Relaxed structures from a DFT study of In on Si's site at the single Shockley stacking fault (3,1) on (0001) in SiC (P63mc); 4H polytype

They can include metastable forms, forms that only their symmetry keeps from distorting, and reference structures, such as a clean host or a free molecule. Many lattices were held, and may come from another functional. Learned potentials proposed many of the starting structures, and made any amorphous part.

A periodic cell with the fault and a point defect at one site (144 C, 1 In and 143 Si atoms, charge -1), relaxed in r2SCAN:
288
Lattice="9.2277 -5.3276 0 0 10.6552 0 -1.538 -0.8879 30.2142" pbc="T T T"
Si 4.615 -2.664 0.005
Si 7.691 -2.664 0.007
Si 0.001 0 0.005
Si 3.076 0 0.004
Si 6.153 -0.001 0.004
Si 1.538 2.664 0.004
Si 4.615 2.664 0.004
Si 7.691 2.664 0.004
Si 0.001 5.328 0.005
Si 3.077 5.328 0.004
Si 6.153 5.328 0.004
Si 1.539 7.991 0.007
C 4.615 -2.664 1.9
C 7.691 -2.664 1.901
C 0.001 0 1.9
C 3.077 0 1.899
C 6.153 0 1.899
C 1.539 2.664 1.899
C 4.615 2.664 1.899
C 7.691 2.664 1.899
C 0.001 5.327 1.9
C 3.077 5.328 1.899
C 6.153 5.328 1.899
C 1.539 7.991 1.901
Si 7.691 -4.44 2.52
Si 3.077 -1.776 2.52
Si 6.153 -1.776 2.52
Si 1.539 0.888 2.52
Si 4.615 0.888 2.519
Si 7.691 0.888 2.52
Si 0.001 3.552 2.52
Si 3.077 3.552 2.519
Si 6.153 3.552 2.519
Si 1.539 6.215 2.52
Si 4.615 6.216 2.52
Si 0.001 8.879 2.52
C 7.691 -4.44 4.407
C 3.077 -1.776 4.407
C 6.153 -1.776 4.407
C 1.539 0.888 4.406
C 4.615 0.888 4.406
C 7.691 0.888 4.406
C 0.001 3.552 4.407
C 3.077 3.552 4.406
C 6.153 3.552 4.406
C 1.539 6.215 4.407
C 4.615 6.216 4.406
C 0.001 8.879 4.407
Si 6.153 -3.552 5.036
Si 1.539 -0.888 5.036
Si 4.615 -0.888 5.037
Si 7.691 -0.888 5.036
Si 0.001 1.776 5.036
Si 3.077 1.776 5.036
Si 6.153 1.776 5.036
Si 1.539 4.44 5.036
Si 4.615 4.44 5.036
Si 7.691 4.44 5.036
Si 0.001 7.103 5.036
Si 3.077 7.104 5.036
C 6.152 -3.552 6.927
C 1.538 -0.888 6.927
C 4.615 -0.888 6.927
C 7.69 -0.888 6.927
C 0.001 1.775 6.927
C 3.076 1.776 6.927
C 6.152 1.775 6.927
C 1.539 4.439 6.927
C 4.614 4.439 6.927
C 7.69 4.439 6.927
C 0 7.103 6.927
C 3.076 7.103 6.927
Si 7.69 -4.44 7.552
Si 3.076 -1.776 7.551
Si 6.153 -1.776 7.552
Si 1.539 0.888 7.552
Si 4.614 0.888 7.552
Si 7.69 0.888 7.552
Si 0.001 3.551 7.552
Si 3.076 3.551 7.552
Si 6.152 3.551 7.551
Si 1.539 6.215 7.552
Si 4.614 6.215 7.552
Si 0 8.879 7.551
C 7.691 -4.44 9.434
C 3.077 -1.776 9.434
C 6.153 -1.776 9.434
C 1.539 0.888 9.435
C 4.615 0.888 9.435
C 7.691 0.888 9.434
C 0.001 3.551 9.434
C 3.077 3.552 9.435
C 6.152 3.551 9.434
C 1.539 6.216 9.434
C 4.614 6.216 9.434
C 0.001 8.879 9.434
Si 4.615 -2.663 10.068
Si 7.691 -2.664 10.068
Si 0.001 0 10.069
Si 3.077 0 10.069
Si 6.153 0 10.069
Si 1.539 2.664 10.069
Si 4.615 2.664 10.069
Si 7.69 2.664 10.068
Si 0.002 5.327 10.068
Si 3.077 5.328 10.069
Si 6.152 5.327 10.068
Si 1.539 7.992 10.068
C 4.615 -2.662 11.954
C 7.692 -2.664 11.954
C 0.002 0.001 11.956
C 3.077 0 11.957
C 6.153 0 11.956
C 1.54 2.664 11.957
C 4.615 2.664 11.957
C 7.69 2.663 11.954
C 0.003 5.328 11.954
C 3.077 5.328 11.956
C 6.152 5.328 11.954
C 1.539 7.993 11.954
Si 7.69 -4.441 12.583
Si 3.077 -1.776 12.585
Si 6.155 -1.776 12.584
Si 1.54 0.889 12.588
Si 4.614 0.889 12.588
Si 7.693 0.887 12.583
Si 0.001 3.552 12.585
Si 3.077 3.551 12.588
Si 6.153 3.552 12.585
Si 1.54 6.218 12.583
Si 4.615 6.218 12.583
Si -0.001 8.879 12.583
C 7.688 -4.442 14.461
C 3.077 -1.775 14.465
C 6.157 -1.777 14.462
C 1.539 0.888 14.468
C 4.615 0.888 14.468
C 7.695 0.885 14.461
C 0.002 3.552 14.465
C 3.077 3.552 14.468
C 6.153 3.552 14.465
C 1.54 6.22 14.462
C 4.614 6.22 14.461
C -0.003 8.878 14.461
Si 6.153 -3.552 15.096
Si 1.533 -0.89 15.093
Si 4.621 -0.89 15.094
Si 7.693 -0.889 15.1
Si -0.004 1.773 15.093
Si 3.077 1.776 15.114
Si 6.158 1.773 15.093
Si 1.54 4.446 15.093
Si 4.615 4.446 15.093
Si 7.689 4.439 15.1
Si 0.001 7.104 15.096
Si 3.077 7.106 15.1
C 6.152 -3.552 16.976
C 1.527 -0.897 16.964
C 4.626 -0.897 16.964
C 7.691 -0.889 16.983
C -0.013 1.77 16.964
C 3.077 1.776 17.002
C 6.166 1.77 16.964
C 7.689 4.439 16.983
C 1.536 4.454 16.964
C 4.617 4.454 16.964
C 0.001 7.103 16.976
C 3.076 7.105 16.983
Si 4.617 -2.669 17.62
Si 7.685 -2.665 17.62
Si 0.003 0.001 17.615
Si 3.077 -0.036 17.604
Si 6.15 0.001 17.615
Si 1.508 2.681 17.604
Si 4.645 2.681 17.604
Si 7.696 2.663 17.62
Si -0.002 5.332 17.62
Si 3.076 5.325 17.615
Si 6.154 5.333 17.62
Si 1.535 7.987 17.62
C 3.075 -0.225 19.429
C 1.343 2.775 19.429
C 4.808 2.775 19.429
C 4.625 -2.702 19.512
C 7.651 -2.656 19.512
C 0.009 0.005 19.509
C 6.142 0.005 19.509
C 7.727 2.672 19.513
C 3.075 5.316 19.509
C -0.027 5.355 19.512
C 6.178 5.356 19.512
C 1.525 7.954 19.512
Si 6.151 -3.552 20.143
Si 1.541 -0.927 20.127
Si 4.609 -0.927 20.127
Si 7.679 -0.883 20.134
Si -0.032 1.798 20.127
Si 6.183 1.798 20.127
Si 7.7 4.445 20.135
Si 1.502 4.454 20.127
Si 4.649 4.455 20.127
Si -0.001 7.103 20.143
Si 3.075 7.091 20.134
In 3.075 1.775 20.158
C 6.151 -3.553 22.044
C 1.542 -0.891 22.037
C 4.608 -0.891 22.037
C 7.686 -0.887 22.037
C 0 1.78 22.037
C 6.15 1.78 22.038
C 1.533 4.435 22.037
C 4.617 4.435 22.037
C 7.692 4.441 22.037
C -0.001 7.102 22.044
C 3.075 7.099 22.037
C 3.075 1.775 22.285
Si 4.611 -2.665 22.659
Si 7.69 -2.663 22.659
Si 0.005 0.002 22.652
Si 3.075 -0.007 22.706
Si 6.145 0.002 22.652
Si 1.532 2.665 22.706
Si 4.617 2.665 22.705
Si 7.688 2.665 22.659
Si -0.002 5.325 22.659
Si 3.075 5.32 22.652
Si 6.151 5.325 22.659
Si 1.539 7.991 22.659
C 4.611 -2.668 24.556
C 7.687 -2.661 24.557
C 0.002 0.001 24.553
C 3.076 -0.024 24.595
C 6.149 0.001 24.552
C 1.517 2.675 24.595
C 4.634 2.675 24.595
C 7.692 2.666 24.556
C -0.005 5.327 24.557
C 3.075 5.324 24.552
C 6.155 5.327 24.556
C 1.539 7.987 24.556
Si 7.692 -4.438 25.179
Si 3.076 -1.788 25.198
Si 6.148 -1.776 25.179
Si 1.538 0.887 25.191
Si 4.614 0.887 25.191
Si 7.687 0.89 25.179
Si -0.01 3.557 25.199
Si 3.076 3.551 25.191
Si 6.161 3.557 25.198
Si 1.536 6.212 25.179
Si 4.615 6.212 25.179
Si 0.003 8.879 25.179
C 7.691 -4.438 27.081
C 3.076 -1.785 27.094
C 6.15 -1.776 27.08
C 1.537 0.887 27.089
C 4.615 0.887 27.089
C 7.689 0.89 27.081
C -0.007 3.556 27.094
C 3.076 3.552 27.089
C 6.159 3.556 27.094
C 1.537 6.213 27.081
C 4.615 6.213 27.08
C 0.003 8.879 27.081
Si 4.615 -2.668 27.702
Si 7.687 -2.663 27.703
Si 0 0 27.701
Si 3.076 -0.003 27.702
Si 6.152 0 27.701
Si 1.536 2.665 27.702
Si 4.617 2.665 27.702
Si 7.693 2.665 27.702
Si -0.002 5.33 27.703
Si 3.076 5.327 27.701
Si 6.155 5.329 27.702
Si 1.538 7.988 27.702
C 4.616 -2.665 29.594
C 7.689 -2.664 29.594
C 0 -0.001 29.592
C 3.077 -0.001 29.593
C 6.153 -0.001 29.592
C 1.538 2.664 29.593
C 4.615 2.664 29.593
C 7.692 2.663 29.594
C 0 5.329 29.594
C 3.077 5.329 29.592
C 6.153 5.329 29.594
C 1.537 7.99 29.594

A periodic cell with the fault and a point defect at one site (144 C, 1 In and 143 Si atoms, charge -1), relaxed in r2SCAN:
288
Lattice="9.2277 -5.3276 0 0 10.6552 0 -1.538 -0.8879 30.2142" pbc="T T T"
Si 6.158 0.001 -0.001
Si 9.225 0.004 -0.001
Si 7.689 2.659 -0.001
Si 3.08 5.332 -0.001
Si 6.148 5.329 -0.001
Si 4.617 7.987 -0.001
C 3.27 -0.112 1.81
C 1.539 2.888 1.81
C 9.034 5.216 1.811
C 4.639 -2.691 1.893
C 7.698 -2.668 1.888
C 6.189 -0.007 1.893
C 7.666 2.636 1.893
C 4.607 2.66 1.887
C 6.116 5.321 1.893
C -0.011 5.363 1.893
C 3.089 5.364 1.893
C 1.539 8.001 1.888
Si 7.659 -4.458 2.503
Si 3.108 -1.793 2.502
Si 6.161 -1.78 2.511
In 1.538 0.888 2.532
Si 4.646 0.87 2.502
Si 7.691 0.888 2.517
Si 6.143 3.547 2.51
Si 0.001 3.588 2.502
Si 3.076 3.588 2.502
Si 1.539 6.226 2.511
Si 4.614 6.216 2.517
Si -0.031 8.862 2.503
C 7.691 -4.439 4.408
C 3.076 -1.775 4.408
C 6.154 -1.776 4.408
C 4.613 0.888 4.408
C 7.69 0.888 4.412
C 0.001 3.551 4.408
C 3.076 3.551 4.408
C 6.151 3.551 4.408
C 1.538 6.217 4.408
C 4.614 6.216 4.412
C 0.001 8.881 4.408
C 1.538 0.888 4.658
Si 6.154 -3.553 5.035
Si 4.612 -0.887 5.035
Si 7.693 -0.888 5.035
Si 6.15 1.774 5.035
Si 1.538 4.438 5.035
Si 4.611 4.439 5.035
Si 7.692 4.441 5.035
Si 0 7.106 5.035
Si 3.077 7.106 5.035
Si 1.538 -0.893 5.079
Si -0.005 1.779 5.079
Si 3.081 1.779 5.079
C 6.149 -3.551 6.937
C 4.611 -0.886 6.94
C 7.687 -0.886 6.937
C 6.154 1.777 6.937
C 1.538 4.437 6.94
C 4.616 4.442 6.937
C 7.692 4.441 6.94
C -0.001 7.101 6.937
C 3.076 7.101 6.937
C 1.538 -0.912 6.974
C -0.022 1.788 6.974
C 3.097 1.788 6.974
Si 1.538 0.888 7.55
Si 7.683 -4.438 7.567
Si 3.077 -1.782 7.567
Si 6.15 -1.775 7.554
Si 4.62 0.89 7.567
Si 7.689 0.888 7.554
Si -0.005 3.556 7.567
Si 3.081 3.556 7.567
Si 6.153 3.553 7.554
Si 1.538 6.214 7.554
Si 4.614 6.216 7.554
Si -0.002 8.873 7.567
C 6.153 -1.776 9.449
C 7.689 0.888 9.45
C 6.15 3.551 9.449
C 1.538 6.217 9.45
C 4.614 6.216 9.45
C 7.685 -4.442 9.458
C 3.08 -1.778 9.458
C 1.538 0.888 9.451
C 4.618 0.886 9.458
C 0 3.557 9.458
C 3.076 3.557 9.458
C -0.005 8.877 9.458
Si 4.616 -2.665 10.078
Si 7.69 -2.664 10.077
Si 0 0 10.076
Si 3.076 0 10.076
Si 6.154 -0.001 10.078
Si 1.538 2.664 10.076
Si 4.613 2.664 10.077
Si 7.687 2.663 10.078
Si 0 5.331 10.078
Si 3.075 5.331 10.078
Si 6.149 5.326 10.078
Si 1.538 7.992 10.077
C 4.616 -2.664 11.975
C 7.69 -2.663 11.974
C 0 0 11.974
C 3.076 0 11.974
C 6.154 -0.001 11.975
C 1.538 2.665 11.974
C 4.614 2.664 11.974
C 7.688 2.663 11.975
C 0 5.33 11.975
C 3.076 5.33 11.975
C 6.15 5.327 11.975
C 1.538 7.992 11.974
Si 7.689 -4.44 12.592
Si 3.077 -1.776 12.592
Si 6.153 -1.776 12.593
Si 1.538 0.888 12.592
Si 4.614 0.888 12.592
Si 7.69 0.888 12.594
Si 0 3.553 12.592
Si 3.076 3.553 12.592
Si 6.151 3.552 12.594
Si 1.538 6.217 12.594
Si 4.614 6.216 12.594
Si -0.001 8.88 12.592
C 7.69 -4.439 14.482
C 3.076 -1.775 14.482
C 6.152 -1.775 14.483
C 1.538 0.888 14.482
C 4.614 0.888 14.482
C 7.69 0.888 14.483
C 0 3.552 14.482
C 3.076 3.553 14.482
C 6.152 3.552 14.483
C 1.538 6.216 14.483
C 4.614 6.216 14.483
C 0 8.88 14.482
Si 6.152 -3.551 15.105
Si 1.538 -0.887 15.104
Si 4.614 -0.887 15.105
Si 7.69 -0.888 15.105
Si 0 1.776 15.104
Si 3.076 1.776 15.104
Si 6.152 1.776 15.105
Si 1.538 4.44 15.105
Si 4.614 4.44 15.105
Si 7.69 4.44 15.105
Si 0 7.104 15.105
Si 3.076 7.104 15.105
C 6.152 -3.551 16.992
C 1.538 -0.887 16.992
C 4.614 -0.887 16.992
C 7.69 -0.887 16.992
C 0 1.776 16.992
C 3.076 1.776 16.992
C 6.152 1.776 16.992
C 1.538 4.44 16.992
C 4.614 4.44 16.993
C 7.69 4.44 16.992
C 0 7.104 16.992
C 3.076 7.104 16.992
Si 4.614 -2.663 17.621
Si 7.69 -2.663 17.621
Si 0 0 17.621
Si 3.076 0.001 17.621
Si 6.152 0 17.621
Si 1.538 2.664 17.621
Si 4.614 2.664 17.621
Si 7.69 2.665 17.622
Si 0 5.328 17.621
Si 3.076 5.328 17.621
Si 6.152 5.328 17.622
Si 1.538 7.992 17.621
C 4.614 -2.664 19.511
C 7.69 -2.664 19.511
C 0 0 19.512
C 3.076 0 19.511
C 6.152 0 19.511
C 1.538 2.664 19.511
C 4.614 2.664 19.511
C 7.69 2.664 19.511
C 0 5.328 19.511
C 3.076 5.328 19.511
C 6.152 5.328 19.511
C 1.538 7.992 19.511
Si 6.152 -3.552 20.142
Si 1.538 -0.888 20.142
Si 4.613 -0.888 20.142
Si 7.69 -0.888 20.141
Si 0 1.776 20.142
Si 3.076 1.776 20.142
Si 6.152 1.776 20.142
Si 1.538 4.439 20.142
Si 4.614 4.44 20.142
Si 7.69 4.44 20.142
Si 0 7.104 20.142
Si 3.075 7.104 20.141
C 6.151 -3.552 22.03
C 1.537 -0.888 22.031
C 4.613 -0.888 22.03
C 7.689 -0.889 22.029
C -0.001 1.776 22.031
C 3.075 1.776 22.03
C 6.152 1.776 22.029
C 1.538 4.439 22.03
C 4.614 4.44 22.029
C 7.689 4.44 22.031
C -0.001 7.103 22.03
C 3.075 7.103 22.029
Si 4.613 -2.664 22.656
Si 7.689 -2.664 22.658
Si 0 0 22.659
Si 3.075 0 22.658
Si 6.151 0 22.656
Si 1.538 2.663 22.658
Si 4.614 2.664 22.656
Si 7.69 2.664 22.658
Si -0.001 5.327 22.656
Si 3.075 5.327 22.656
Si 6.152 5.328 22.658
Si 1.537 7.991 22.658
C 4.613 -2.663 24.536
C 7.689 -2.664 24.539
C 0 0 24.54
C 3.076 0 24.539
C 6.152 0 24.536
C 1.538 2.663 24.539
C 4.615 2.664 24.536
C 7.69 2.663 24.539
C 0 5.327 24.536
C 3.076 5.328 24.536
C 6.152 5.328 24.539
C 1.537 7.991 24.539
Si 7.691 -4.44 25.178
Si 3.076 -1.776 25.174
Si 6.15 -1.775 25.172
Si 1.537 0.887 25.178
Si 4.615 0.889 25.172
Si 7.69 0.886 25.172
Si 0 3.552 25.174
Si 3.078 3.552 25.172
Si 6.152 3.552 25.174
Si 1.537 6.213 25.172
Si 4.612 6.217 25.172
Si 0 8.88 25.178
C 7.691 -4.44 27.064
C 3.076 -1.775 27.06
C 6.148 -1.774 27.056
C 1.538 0.888 27.064
C 4.618 0.891 27.056
C 7.691 0.883 27.056
C 0.001 3.551 27.06
C 3.081 3.554 27.056
C 6.153 3.553 27.06
C 1.538 6.211 27.056
C 4.611 6.219 27.056
C 0.001 8.88 27.064
Si 4.612 -2.662 27.693
Si 7.685 -2.66 27.687
Si 0.001 0 27.709
Si 3.082 0.004 27.687
Si 6.153 0 27.69
Si 1.544 2.667 27.687
Si 4.617 2.665 27.693
Si 7.691 2.658 27.687
Si 0.001 5.325 27.693
Si 3.076 5.328 27.69
Si 6.147 5.331 27.687
Si 1.538 7.985 27.687
C 4.613 -2.662 29.576
C 7.679 -2.655 29.557
C 0.001 0 29.597
C 3.09 0.006 29.557
C 6.153 0 29.57
C 1.55 2.673 29.557
C 4.616 2.665 29.576
C 7.689 2.65 29.557
C 0.001 5.326 29.576
C 3.077 5.328 29.57
C 6.139 5.333 29.557
C 1.541 7.978 29.557
Si 6.154 -3.552 30.207
Si 1.57 -0.906 30.198
Si 0.001 1.813 30.198
Si 3.075 1.775 30.207
Si 7.659 4.422 30.199
Si 0.001 7.106 30.207

A periodic cell with the fault and a point defect at one site (144 C, 1 In and 143 Si atoms, charge -1), relaxed in r2SCAN:
288
Lattice="9.2277 -5.3276 0 0 10.6552 0 -1.538 -0.8879 30.2142" pbc="T T T"
In 0.002 0.002 0.006
C 4.613 -2.66 1.896
C 7.688 -2.666 1.896
C 3.077 0.007 1.896
C 6.154 0.002 1.899
C 1.545 2.662 1.896
C 4.62 2.667 1.896
C 7.698 2.664 1.896
C 0.003 5.326 1.896
C 3.079 5.329 1.899
C 6.156 5.335 1.896
C 1.535 7.992 1.896
C 0.003 0.002 2.137
Si 3.073 -1.771 2.51
Si 6.154 -1.776 2.516
Si 4.615 0.891 2.516
Si 7.694 0.89 2.516
Si 0.003 3.547 2.509
Si 3.079 3.552 2.516
Si 6.16 3.557 2.51
Si 1.539 6.217 2.516
Si 4.618 6.219 2.516
Si 7.689 -4.436 2.562
Si 1.544 0.892 2.562
Si 0.003 8.877 2.561
C 3.075 -1.773 4.41
C 6.15 -1.774 4.414
C 4.618 0.892 4.414
C 7.693 0.886 4.414
C 0.002 3.55 4.41
C 3.082 3.554 4.414
C 6.156 3.555 4.41
C 1.539 6.213 4.414
C 4.614 6.22 4.414
C 7.672 -4.427 4.452
C 1.56 0.901 4.452
C 0.002 8.858 4.452
Si 1.54 -0.887 5.048
Si 4.613 -0.884 5.036
Si 7.69 -0.89 5.036
Si 0.002 1.777 5.048
Si 6.157 1.778 5.036
Si 1.541 4.438 5.036
Si 4.618 4.443 5.036
Si 7.691 4.441 5.048
Si 3.075 7.105 5.036
Si 6.144 -3.545 5.055
Si 3.087 1.783 5.055
Si 0.002 7.094 5.054
C 1.54 -0.888 6.946
C 4.613 -0.885 6.938
C 7.689 -0.89 6.937
C 0.001 1.778 6.946
C 6.155 1.777 6.938
C 1.54 4.438 6.938
C 4.616 4.442 6.938
C 7.689 4.44 6.946
C 0.001 7.096 6.95
C 3.074 7.104 6.937
C 6.145 -3.547 6.95
C 3.084 1.781 6.95
Si 7.688 -4.438 7.558
Si 3.077 -1.775 7.557
Si 6.15 -1.773 7.559
Si 1.541 0.89 7.558
Si 4.618 0.89 7.559
Si 7.69 0.885 7.559
Si 0.001 3.552 7.557
Si 3.079 3.555 7.559
Si 6.152 3.552 7.557
Si 1.539 6.213 7.559
Si 4.611 6.217 7.559
Si 0.001 8.877 7.558
C 7.689 -4.439 9.45
C 3.077 -1.776 9.449
C 1.538 0.888 9.45
C 0 3.553 9.449
C 6.151 3.551 9.449
C 0 8.879 9.45
C 6.151 -1.774 9.45
C 4.615 0.887 9.45
C 7.688 0.887 9.45
C 3.076 3.553 9.45
C 1.539 6.215 9.45
C 4.612 6.215 9.45
Si 4.614 -2.664 10.075
Si 7.69 -2.663 10.075
Si 0 0 10.074
Si 3.076 0 10.075
Si 6.152 0 10.077
Si 1.538 2.664 10.075
Si 4.614 2.664 10.075
Si 7.689 2.664 10.075
Si 0 5.328 10.075
Si 3.076 5.328 10.077
Si 6.151 5.328 10.074
Si 1.538 7.991 10.075
C 4.613 -2.664 11.97
C 7.689 -2.664 11.97
C 0 0 11.97
C 3.076 0 11.97
C 6.151 0 11.972
C 1.537 2.664 11.97
C 4.613 2.664 11.97
C 7.689 2.664 11.97
C -0.001 5.328 11.97
C 3.075 5.327 11.972
C 6.151 5.327 11.97
C 1.538 7.991 11.97
Si 7.689 -4.44 12.59
Si 3.075 -1.776 12.591
Si 6.151 -1.776 12.591
Si 1.537 0.888 12.59
Si 4.613 0.888 12.591
Si 7.689 0.888 12.591
Si -0.001 3.552 12.591
Si 3.075 3.551 12.591
Si 6.151 3.552 12.591
Si 1.537 6.216 12.591
Si 4.613 6.215 12.591
Si -0.001 8.879 12.59
C 7.689 -4.44 14.478
C 3.075 -1.776 14.478
C 6.151 -1.776 14.479
C 1.537 0.888 14.478
C 4.613 0.888 14.478
C 7.689 0.888 14.479
C -0.001 3.551 14.478
C 3.075 3.551 14.479
C 6.151 3.552 14.478
C 1.537 6.215 14.478
C 4.613 6.215 14.479
C -0.001 8.879 14.478
Si 6.151 -3.552 15.103
Si 1.537 -0.888 15.103
Si 4.613 -0.888 15.103
Si 7.689 -0.888 15.103
Si -0.001 1.775 15.103
Si 3.075 1.776 15.103
Si 6.151 1.776 15.103
Si 1.537 4.439 15.103
Si 4.613 4.439 15.103
Si 7.689 4.439 15.103
Si -0.001 7.103 15.103
Si 3.075 7.103 15.103
C 6.151 -3.552 16.988
C 1.537 -0.889 16.988
C 4.613 -0.889 16.988
C 7.689 -0.889 16.988
C -0.001 1.775 16.988
C 3.075 1.775 16.988
C 6.151 1.776 16.988
C 1.537 4.439 16.988
C 4.613 4.439 16.988
C 7.689 4.439 16.988
C -0.001 7.103 16.988
C 3.075 7.103 16.988
Si 4.613 -2.665 17.619
Si 7.689 -2.664 17.62
Si -0.001 -0.001 17.62
Si 3.074 -0.001 17.619
Si 6.151 0 17.619
Si 1.537 2.663 17.619
Si 4.613 2.663 17.62
Si 7.689 2.663 17.62
Si -0.001 5.327 17.619
Si 3.075 5.327 17.619
Si 6.151 5.327 17.62
Si 1.537 7.991 17.62
C 4.613 -2.665 19.507
C 7.689 -2.665 19.508
C -0.001 -0.001 19.508
C 3.074 0 19.507
C 6.151 0 19.507
C 1.537 2.663 19.507
C 4.613 2.664 19.508
C 7.688 2.664 19.508
C -0.002 5.327 19.507
C 3.075 5.327 19.507
C 6.151 5.327 19.508
C 1.536 7.991 19.508
Si 6.151 -3.552 20.141
Si 1.536 -0.888 20.141
Si 4.613 -0.888 20.137
Si 7.688 -0.889 20.14
Si -0.001 1.775 20.141
Si 3.075 1.776 20.14
Si 6.151 1.775 20.141
Si 1.537 4.439 20.137
Si 4.613 4.439 20.141
Si 7.689 4.439 20.142
Si -0.001 7.103 20.141
Si 3.074 7.103 20.14
C 6.151 -3.552 22.028
C 1.537 -0.888 22.028
C 4.613 -0.888 22.021
C 7.689 -0.889 22.026
C 0 1.776 22.028
C 3.076 1.776 22.026
C 6.151 1.775 22.028
C 1.537 4.44 22.021
C 4.613 4.44 22.028
C 7.689 4.44 22.029
C -0.001 7.103 22.028
C 3.074 7.104 22.027
Si 4.613 -2.661 22.654
Si 7.689 -2.664 22.659
Si -0.001 0 22.66
Si 3.078 -0.001 22.654
Si 6.15 -0.002 22.654
Si 1.538 2.666 22.654
Si 4.614 2.664 22.659
Si 7.689 2.664 22.66
Si 0.001 5.326 22.654
Si 3.073 5.327 22.654
Si 6.151 5.328 22.66
Si 1.537 7.992 22.659
C 4.612 -2.658 24.531
C 7.69 -2.664 24.539
C 0.003 0.002 24.539
C 3.082 0 24.531
C 6.149 -0.004 24.531
C 1.541 2.669 24.531
C 4.615 2.665 24.539
C 7.69 2.661 24.539
C 0.003 5.324 24.531
C 3.071 5.328 24.531
C 6.15 5.33 24.539
C 1.537 7.992 24.539
Si 7.69 -4.44 25.181
Si 3.075 -1.772 25.175
Si 6.151 -1.778 25.175
Si 1.549 0.895 25.163
Si 4.618 0.889 25.175
Si 7.69 0.876 25.163
Si 0.002 3.55 25.175
Si 3.078 3.555 25.175
Si 6.153 3.553 25.18
Si 1.535 6.216 25.175
Si 4.603 6.223 25.163
Si 0 8.88 25.18
C 1.564 0.904 27.032
C 7.691 0.861 27.033
C 4.591 6.231 27.033
C 7.691 -4.441 27.067
C 3.072 -1.768 27.064
C 6.15 -1.783 27.064
C 4.624 0.891 27.064
C 0.005 3.545 27.064
C 3.083 3.56 27.064
C 6.156 3.555 27.067
C 1.531 6.218 27.064
C -0.001 8.882 27.067
Si 4.605 -2.66 27.693
Si 7.691 -2.671 27.698
Si 0.034 0.02 27.68
Si 3.085 0.009 27.693
Si 6.156 -0.009 27.693
Si 7.691 2.629 27.68
Si 1.55 2.668 27.693
Si 4.623 2.669 27.698
Si -0.001 5.318 27.693
Si 3.07 5.337 27.693
Si 6.122 5.347 27.68
Si 1.533 7.997 27.698
C 0.193 0.112 29.502
C 7.692 2.445 29.502
C 5.964 5.44 29.502
C 7.692 -2.674 29.584
C 4.588 -2.636 29.581
C 3.115 0.013 29.581
C 6.146 -0.036 29.581
C 1.569 2.691 29.581
C 4.627 2.672 29.584
C 0.011 5.292 29.581
C 3.042 5.341 29.581
C 1.53 7.999 29.584
Si 3.066 -3.543 30.209
Si 6.118 -3.535 30.2
Si 1.571 -0.862 30.2
Si 4.616 -0.886 30.21
Si 6.16 1.739 30.2
Si 0.039 1.792 30.2
Si 3.091 1.785 30.209
Si -1.536 4.427 30.209
Si 1.54 4.441 30.21
Si 4.585 4.466 30.2
Si -0.003 7.066 30.2
